Relaxed structures: P6/mmm BaAg5(0001) on P63/mmc Ru(0001)

3 cells of BaAg5(0001) on 13 of Ru(0001), with [01-10] along [7-5-20]; the film is strained by −3.5% and −3.5% in the plane and +3.5% along its normal. The learned potential PET-MAD placed the film on the substrate, for up to three pairs of terminations. DFT then relaxed up to 6 Å on each side of the interface, with the rest of the substrate held and the rest of the film rigid, and the same atoms of each slab alone.

The interface (45 Ag, 9 Ba and 78 Ru atoms), relaxed in r2SCAN+rVV10:
132
Lattice="-2.6992 9.3502 0 -6.7479 -7.0126 0 0 0 38.4" pbc="T T F"
Ru -6.747 -5.455 6.824
Ru -5.397 -3.118 6.824
Ru -6.747 -0.78 6.824
Ru -4.048 -0.78 6.824
Ru -1.349 -0.78 6.824
Ru -8.097 1.557 6.824
Ru -5.397 1.557 6.824
Ru -2.698 1.557 6.824
Ru -6.747 3.895 6.824
Ru -4.048 3.895 6.824
Ru -1.349 3.895 6.824
Ru -5.397 6.232 6.824
Ru -2.698 6.232 6.824
Ru -6.748 -3.896 8.876
Ru -4.049 -3.896 8.876
Ru -8.097 -1.558 8.876
Ru -5.398 -1.558 8.876
Ru -2.699 -1.558 8.876
Ru -6.748 0.78 8.876
Ru -4.049 0.78 8.876
Ru -1.349 0.78 8.876
Ru -8.097 3.117 8.876
Ru -5.398 3.117 8.876
Ru -2.699 3.117 8.876
Ru -4.049 5.455 8.876
Ru -2.699 7.792 8.876
Ru -6.749 -5.455 11.028
Ru -5.399 -3.118 11.028
Ru -6.749 -0.78 11.028
Ru -4.049 -0.78 11.028
Ru -1.35 -0.78 11.028
Ru -8.098 1.557 11.028
Ru -5.399 1.557 11.028
Ru -2.7 1.557 11.028
Ru -6.749 3.895 11.028
Ru -4.049 3.895 11.028
Ru -1.35 3.895 11.028
Ru -5.399 6.232 11.028
Ru -2.7 6.232 11.028
Ru -6.747 -3.888 13.183
Ru -4.046 -3.881 13.185
Ru -8.097 -1.551 13.171
Ru -5.389 -1.552 13.18
Ru -2.697 -1.552 13.184
Ru -6.742 0.789 13.17
Ru -4.045 0.787 13.178
Ru -1.353 0.791 13.182
Ru -8.101 3.131 13.171
Ru -5.399 3.133 13.181
Ru -2.698 3.125 13.185
Ru -4.058 5.46 13.185
Ru -2.704 7.798 13.176
Ru -6.756 -5.455 15.3
Ru -5.396 -3.116 15.308
Ru -6.733 -0.784 15.271
Ru -4.036 -0.772 15.309
Ru -1.347 -0.784 15.3
Ru -8.097 1.55 15.265
Ru -5.392 1.57 15.28
Ru -2.695 1.562 15.314
Ru -6.755 3.901 15.303
Ru -4.048 3.886 15.309
Ru -1.346 3.888 15.306
Ru -5.402 6.23 15.328
Ru -2.697 6.22 15.283
Ru -8.068 -1.553 17.333
Ru -6.745 0.79 17.287
Ru -8.116 3.089 17.336
Ru -2.673 7.763 17.331
Ru -6.734 -3.881 17.368
Ru -4.082 -3.909 17.388
Ru -5.368 -1.53 17.361
Ru -2.678 -1.528 17.379
Ru -1.344 0.749 17.366
Ru -4.061 0.819 17.373
Ru -5.431 3.13 17.365
Ru -2.704 3.136 17.392
Ru -4.001 5.442 17.362
Ag -5.758 -2.663 19.8
Ag -3.519 -0.267 19.815
Ag -4.337 2.821 19.826
Ag -7.45 3.784 19.827
Ag -2.322 5.112 19.801
Ag -3.227 8.466 19.83
Ba -6.744 0.526 20.15
Ba -1.25 2.114 20.279
Ba -5.305 6.024 20.261
Ag -7.366 -2.171 22.22
Ag -4.678 -1.399 22.229
Ag -3.999 1.309 22.247
Ag -8.695 2.494 22.223
Ag -6 3.258 22.243
Ag -2.637 6.787 22.223
Ag -5.32 -4.126 22.285
Ag -1.969 -0.619 22.295
Ag -3.311 4.042 22.287
Ag -5.809 -2.561 24.601
Ag -3.538 -0.249 24.61
Ba -6.682 0.548 24.64
Ag -4.45 2.885 24.61
Ag -7.583 3.649 24.604
Ag -2.172 5.228 24.6
Ag -3.086 8.341 24.602
Ba -1.296 2.103 24.673
Ba -5.341 5.997 24.67
Ag -5.339 -4.131 26.963
Ag -7.364 -2.18 26.962
Ag -4.666 -1.404 26.963
Ag -1.966 -0.622 26.962
Ag -3.99 1.323 26.963
Ag -8.715 2.492 26.963
Ag -6.014 3.274 26.962
Ag -3.317 4.051 26.963
Ag -2.64 6.777 26.963
Ag -5.79 -2.569 29.278
Ag -3.536 -0.229 29.279
Ag -4.44 2.886 29.278
Ag -7.585 3.667 29.279
Ag -2.186 5.225 29.279
Ag -3.091 8.34 29.278
Ba -6.688 0.547 29.449
Ba -1.29 2.105 29.449
Ba -5.338 6.001 29.449
Ag -5.347 -4.128 31.617
Ag -7.371 -2.178 31.618
Ag -4.671 -1.401 31.616
Ag -1.972 -0.62 31.618
Ag -3.998 1.326 31.617
Ag -8.72 2.495 31.616
Ag -6.021 3.276 31.618
Ag -3.321 4.053 31.616
Ag -2.648 6.78 31.617

The strained slab of P6/mmm BaAg5(0001) alone (45 Ag and 9 Ba atoms), relaxed in r2SCAN+rVV10:
54
Lattice="-2.6992 9.3502 0 -6.7479 -7.0126 0 0 0 26.88" pbc="T T F"
Ba -5.342 6.011 6.756
Ba -6.684 0.565 8.204
Ba -1.294 2.107 8.199
Ag -5.43 -2.65 8.453
Ag -3.439 -0.587 8.451
Ag -4.541 3.259 8.451
Ag -7.333 3.946 8.451
Ag -2.551 5.322 8.453
Ag -3.347 8.074 8.45
Ag -7.363 -2.172 10.612
Ag -3.989 1.335 10.614
Ag -8.713 2.503 10.614
Ag -5.386 -4.132 10.812
Ag -4.701 -1.36 10.811
Ag -1.956 -0.577 10.813
Ag -6.023 3.246 10.814
Ag -3.278 4.029 10.811
Ag -2.592 6.801 10.811
Ba -5.338 6.009 12.909
Ba -6.69 0.547 13.025
Ba -1.287 2.121 13.022
Ag -5.803 -2.559 13.105
Ag -3.55 -0.189 13.098
Ag -4.427 2.855 13.098
Ag -7.614 3.644 13.099
Ag -2.174 5.225 13.105
Ag -3.063 8.372 13.098
Ag -5.336 -4.123 15.44
Ag -7.361 -2.172 15.44
Ag -4.663 -1.396 15.441
Ag -1.963 -0.614 15.44
Ag -3.987 1.331 15.44
Ag -8.712 2.5 15.441
Ag -6.012 3.282 15.44
Ag -3.314 4.059 15.441
Ag -2.637 6.785 15.44
Ag -5.787 -2.561 17.756
Ag -3.533 -0.222 17.757
Ag -4.438 2.893 17.756
Ag -7.582 3.674 17.757
Ag -2.183 5.233 17.757
Ag -3.088 8.348 17.756
Ba -6.685 0.555 17.927
Ba -1.287 2.113 17.927
Ba -5.335 6.009 17.927
Ag -5.345 -4.12 20.095
Ag -7.368 -2.17 20.096
Ag -4.668 -1.393 20.094
Ag -1.97 -0.612 20.096
Ag -3.995 1.334 20.095
Ag -8.717 2.503 20.094
Ag -6.018 3.284 20.096
Ag -3.319 4.061 20.094
Ag -2.645 6.788 20.095

The interface (45 Ag, 9 Ba and 78 Ru atoms), relaxed in r2SCAN+rVV10:
132
Lattice="-2.6992 9.3502 0 -6.7479 -7.0126 0 0 0 38.4" pbc="T T F"
Ru -6.747 -5.455 6.587
Ru -5.397 -3.118 6.587
Ru -6.747 -0.78 6.587
Ru -4.048 -0.78 6.587
Ru -1.349 -0.78 6.587
Ru -8.097 1.557 6.587
Ru -5.397 1.557 6.587
Ru -2.698 1.557 6.587
Ru -6.747 3.895 6.587
Ru -4.048 3.895 6.587
Ru -1.349 3.895 6.587
Ru -5.397 6.232 6.587
Ru -2.698 6.232 6.587
Ru -6.748 -3.896 8.639
Ru -4.049 -3.896 8.639
Ru -8.097 -1.558 8.639
Ru -5.398 -1.558 8.639
Ru -2.699 -1.558 8.639
Ru -6.748 0.78 8.639
Ru -4.049 0.78 8.639
Ru -1.349 0.78 8.639
Ru -8.097 3.117 8.639
Ru -5.398 3.117 8.639
Ru -2.699 3.117 8.639
Ru -4.049 5.455 8.639
Ru -2.699 7.792 8.639
Ru -6.749 -5.455 10.79
Ru -5.399 -3.118 10.79
Ru -6.749 -0.78 10.79
Ru -4.049 -0.78 10.79
Ru -1.35 -0.78 10.79
Ru -8.098 1.557 10.79
Ru -5.399 1.557 10.79
Ru -2.7 1.557 10.79
Ru -6.749 3.895 10.79
Ru -4.049 3.895 10.79
Ru -1.35 3.895 10.79
Ru -5.399 6.232 10.79
Ru -2.7 6.232 10.79
Ru -6.754 -3.887 12.945
Ru -4.051 -3.885 12.947
Ru -8.106 -1.544 12.941
Ru -5.401 -1.545 12.935
Ru -2.7 -1.55 12.94
Ru -6.747 0.791 12.94
Ru -4.051 0.786 12.937
Ru -1.346 0.785 12.948
Ru -8.098 3.13 12.945
Ru -5.395 3.131 12.938
Ru -2.708 3.13 12.946
Ru -4.048 5.463 12.954
Ru -2.702 7.8 12.953
Ru -5.39 1.57 15.05
Ru -6.744 -5.461 15.063
Ru -5.413 -3.118 15.052
Ru -6.763 -0.784 15.055
Ru -4.04 -0.792 15.054
Ru -1.352 -0.792 15.077
Ru -8.092 1.564 15.062
Ru -2.689 1.551 15.052
Ru -6.74 3.889 15.072
Ru -4.062 3.897 15.075
Ru -1.363 3.905 15.07
Ru -5.399 6.237 15.074
Ru -2.7 6.222 15.08
Ru -6.781 -3.89 17.104
Ru -4.095 -3.902 17.105
Ru -5.419 -1.559 17.063
Ru -6.72 0.802 17.078
Ru -4.019 0.76 17.067
Ru -1.33 0.76 17.118
Ru -8.082 3.14 17.127
Ru -5.407 3.108 17.15
Ru -2.681 3.103 17.112
Ru -2.684 7.818 17.122
Ru -2.71 -1.553 17.16
Ru -8.09 -1.548 17.161
Ru -4.06 5.458 17.152
Ag -5.656 -4.356 19.538
Ag -1.727 2.035 19.529
Ag -9.242 2.299 19.523
Ag -3.8 3.902 19.522
Ag -5.723 5.898 19.547
Ag -3.083 6.577 19.545
Ag -7.202 0.279 19.624
Ag -4.572 1.246 19.606
Ag -5.048 -1.546 19.664
Ba -2.421 -0.749 21.537
Ba -7.798 -2.362 21.566
Ba -6.489 3.108 21.564
Ag -6.913 -5.458 21.892
Ag -4.639 -3.138 21.939
Ag -8.752 0.765 21.93
Ag -3.327 2.357 21.91
Ag -4.211 5.454 21.924
Ag -5.575 0.008 21.965
Ag -5.794 -4.294 24.239
Ag -4.443 1.175 24.25
Ag -1.744 1.951 24.23
Ag -9.18 2.337 24.238
Ag -3.763 3.897 24.246
Ag -5.117 -1.563 24.251
Ag -7.153 0.39 24.256
Ag -5.791 5.836 24.254
Ag -3.1 6.622 24.252
Ag -6.92 -5.455 26.594
Ag -4.671 -3.118 26.594
Ba -7.819 -2.338 26.595
Ba -2.421 -0.78 26.595
Ag -5.57 -0.001 26.594
Ag -8.72 0.778 26.594
Ag -3.321 2.336 26.594
Ba -6.47 3.116 26.595
Ag -4.221 5.453 26.594
Ag -5.794 -4.288 28.938
Ag -5.116 -1.558 28.933
Ag -7.145 0.392 28.93
Ag -4.444 1.167 28.938
Ag -1.747 1.95 28.93
Ag -9.165 2.338 28.933
Ag -3.767 3.897 28.933
Ag -5.795 5.846 28.93
Ag -3.094 6.621 28.938
Ag -6.935 -5.456 31.247
Ag -4.67 -3.104 31.241
Ag -5.585 -0.002 31.247
Ag -8.719 0.792 31.241
Ag -3.321 2.35 31.241
Ag -4.236 5.453 31.247
Ba -7.827 -2.334 31.869
Ba -2.429 -0.776 31.869
Ba -6.478 3.12 31.869

The strained slab of P6/mmm BaAg5(0001) alone (45 Ag and 9 Ba atoms), relaxed in r2SCAN+rVV10:
54
Lattice="-2.6992 9.3502 0 -6.7479 -7.0126 0 0 0 25.6" pbc="T T F"
Ag -5.806 -4.285 6.668
Ag -5.131 -1.558 6.668
Ag -7.155 0.39 6.66
Ag -4.457 1.17 6.668
Ag -1.757 1.948 6.66
Ag -9.18 2.338 6.668
Ag -3.781 3.896 6.668
Ag -5.806 5.844 6.66
Ag -3.107 6.624 6.668
Ba -7.83 -2.337 8.768
Ba -2.432 -0.779 8.768
Ba -6.48 3.117 8.768
Ag -6.936 -5.453 8.991
Ag -4.675 -3.118 8.991
Ag -5.586 0.001 8.991
Ag -8.724 0.778 8.991
Ag -3.326 2.336 8.991
Ag -4.237 5.455 8.991
Ag -5.803 -4.286 11.304
Ag -5.129 -1.558 11.304
Ag -7.153 0.389 11.301
Ag -4.454 1.169 11.304
Ag -1.755 1.948 11.301
Ag -9.177 2.337 11.304
Ag -3.779 3.896 11.304
Ag -5.804 5.844 11.301
Ag -3.104 6.623 11.304
Ag -6.926 -5.455 13.66
Ag -4.677 -3.118 13.66
Ba -7.825 -2.338 13.661
Ba -2.427 -0.78 13.661
Ag -5.577 -0.001 13.66
Ag -8.726 0.778 13.66
Ag -3.327 2.337 13.66
Ba -6.476 3.116 13.661
Ag -4.227 5.453 13.66
Ag -5.8 -4.287 16.004
Ag -5.122 -1.557 15.999
Ag -7.151 0.393 15.996
Ag -4.45 1.167 16.004
Ag -1.753 1.951 15.996
Ag -9.171 2.338 15.999
Ag -3.773 3.897 15.999
Ag -5.802 5.847 15.996
Ag -3.101 6.621 16.004
Ag -6.941 -5.456 18.313
Ag -4.677 -3.104 18.307
Ag -5.591 -0.001 18.313
Ag -8.725 0.792 18.307
Ag -3.327 2.35 18.307
Ag -4.242 5.453 18.313
Ba -7.833 -2.334 18.935
Ba -2.435 -0.775 18.935
Ba -6.484 3.121 18.935
